Crystal record: ZrVAs (I4/mmm)

ZrVAs was derived from ZrVSb (I4/mmm; itself a constructed crystal) by replacing Sb by As.

How was it computed?
Structure relaxed by r2SCAN in our DFT code. Relaxed separately: the hybrid HSE06 (our DFT code), PBEsol (our DFT code) and the machine-learned potential SevenNet-l3i5.

Computing times, on virtual CPUs of a shared Intel Xeon server
Method | k-points | One run
r2SCAN (our DFT code) | 9×9×9 | 1.9 min on 1 CPU
PBEsol (our DFT code) | 9×9×9 | 1.9 min on 1 CPU
MGGAC (VASP) | 9×9×9 | not given
r2SCAN+D3(BJ)-ATM (our DFT code) | 9×9×9 | 81 s on 1 CPU
HSE06 (our DFT code) | 7×7×7 | 77 s on 4 CPUs
SevenNet-l3i5 | n/a | 1.1 s on 1 CPU
PBEsol+DMFT (w2dynamics) | 10×10×10 | not given
One run is the wall time to compute the 6-atom cell from scratch, at fixed geometry with those k-points, plus any analysis of its bands, orbitals and charges, which differs between methods. DMFT's k-points and times are for primitive cells, which can have fewer atoms, and one run covers its bands and all the iterations of its loop.

HSE06 tends to make a metal's bands too wide and its moments too large, so a GGA is often nearer to measurement. The density of states is a broadened average over interpolated bands, and can be 20% or more from the value at the Fermi level itself.

Where are the atoms?
The crystal is tetragonal (I4/mmm). Its primitive cell in extended XYZ format, in Å:
6
Lattice="-3.7613 0 0 0 3.7613 0 1.8806 -1.8806 -7.0572" pbc="T T T"
V 0 1.881 0
V -1.881 0 0
Zr -1.881 1.881 -4.627
Zr 0 0 -2.43
As -1.881 1.881 -1.792
As 0 0 -5.265

What does the calculation predict?
Property | r2SCAN | HSE06 | PBEsol | SevenNet-l3i5
Formation energy (eV/atom) | −0.978 | −1.071 | −0.921 | −0.841
Volume per atom (Å³) | 16.64 | 16.39 | 16.20 | 16.58
Bulk modulus (GPa) | n/a | n/a | 168 | 161
Density of states at E_F (states/eV per atom) | 0.58 | 0.40 | 0.66 | n/a
Shear modulus (GPa) | n/a | n/a | 73 | 64
Highest phonon at Γ (cm⁻¹) | 303 | 317 | 309 | 277

It has no band gap in r2SCAN, and the states at the Fermi level are mainly V d and Zr d. It has none in HSE06 either. Dynamical mean-field theory (PBEsol+DMFT in w2dynamics; U = 4.9 eV and J = 0.64 eV on V d; a static U of 2 eV on As p) describes the paramagnet at 600 K. Such results depend on U and J, and some true Mott insulators stay metals. The paramagnet is a Fermi liquid. It has a mass enhancement of 1.2 and no large unscreened d moment.

What is known of its stability?
At 0 K, r2SCAN finds no imaginary vibration at the zone centre, though SevenNet-l3i5 finds it unstable, with imaginary vibration in a supercell of 24 atoms (down to 35i cm⁻¹).